Relaxed structures: Cr(110) on CaO(001) (rock salt structure)

The metal film is strained to fit the substrate, and the learned potential PET-MAD placed it. DFT then relaxed the substrate's upper half and the film's two nearest planes, with the rest of the film rigid.

The substrate's slab alone (24 Ca and 24 O atoms), relaxed in r2SCAN+rVV10:
48
Lattice="3.3798 3.3798 0 -10.1394 10.1394 0 0 0 26.9654" pbc="T T F"
Ca -1.69 1.689 5.5
Ca 1.69 1.689 5.5
O 0 3.379 5.522
O 3.38 3.379 5.522
Ca -5.07 5.069 5.5
Ca -1.69 5.069 5.5
O -3.38 6.759 5.522
O 0 6.759 5.522
Ca -8.449 8.449 5.5
Ca -5.07 8.449 5.5
O -6.76 10.139 5.522
O -3.38 10.139 5.522
Ca 0 0 7.859
O -1.69 1.69 7.859
O 1.69 1.69 7.859
Ca -3.38 3.38 7.859
Ca 0 3.38 7.859
O -5.07 5.07 7.859
O -1.69 5.07 7.859
Ca -6.76 6.76 7.859
Ca -3.38 6.76 7.859
O -8.45 8.45 7.859
O -5.07 8.45 7.859
Ca -6.76 10.139 7.859
O 0 0 10.268
Ca -1.69 1.69 10.257
Ca 1.69 1.69 10.257
O -3.38 3.38 10.268
O 0 3.38 10.268
Ca -5.07 5.07 10.257
Ca -1.69 5.07 10.257
O -6.76 6.759 10.268
O -3.38 6.759 10.268
Ca -8.45 8.449 10.257
Ca -5.07 8.449 10.257
O -6.76 10.139 10.268
Ca 0 0 12.62
O -1.69 1.69 12.596
O 1.69 1.69 12.596
Ca -3.38 3.38 12.62
Ca 0 3.38 12.62
O -5.07 5.07 12.596
O -1.69 5.069 12.596
Ca -6.76 6.759 12.62
Ca -3.38 6.759 12.62
O -8.45 8.449 12.596
O -5.07 8.449 12.596
Ca -6.76 10.139 12.62

The strained film alone (48 Cr atoms), relaxed in r2SCAN+rVV10:
48
Lattice="3.3798 3.3798 0 -10.1394 10.1394 0 0 0 26.9654" pbc="T T F"
Cr 0.817 2.428 14.531
Cr -1.999 2.991 14.531
Cr 2.507 4.117 14.531
Cr -0.31 4.681 14.531
Cr -3.126 5.244 14.531
Cr -1.436 6.934 14.531
Cr -4.253 7.497 14.531
Cr -7.069 8.06 14.531
Cr -2.563 9.187 14.531
Cr -5.379 9.75 14.531
Cr -8.196 10.314 14.531
Cr -6.506 12.004 14.531
Cr -0.591 2.709 16.648
Cr 1.098 4.399 16.648
Cr -1.718 4.962 16.648
Cr -4.535 5.526 16.648
Cr -0.028 6.652 16.648
Cr -2.845 7.215 16.648
Cr -5.661 7.779 16.648
Cr -3.971 9.469 16.648
Cr -6.788 10.032 16.648
Cr -9.604 10.595 16.648
Cr -5.098 11.722 16.648
Cr -7.914 12.285 16.648
Cr 0.817 2.427 18.767
Cr -2 2.991 18.767
Cr 2.507 4.117 18.767
Cr -0.31 4.681 18.767
Cr -3.126 5.244 18.767
Cr -1.436 6.934 18.767
Cr -4.253 7.497 18.767
Cr -7.069 8.06 18.767
Cr -2.563 9.187 18.767
Cr -5.38 9.75 18.767
Cr -8.196 10.314 18.767
Cr -6.506 12.003 18.767
Cr -0.592 2.709 20.85
Cr 1.098 4.399 20.85
Cr -1.718 4.962 20.85
Cr -4.535 5.526 20.85
Cr -0.028 6.652 20.85
Cr -2.845 7.215 20.85
Cr -5.661 7.779 20.85
Cr -3.971 9.469 20.85
Cr -6.788 10.032 20.85
Cr -9.604 10.595 20.85
Cr -5.098 11.722 20.85
Cr -7.914 12.285 20.85
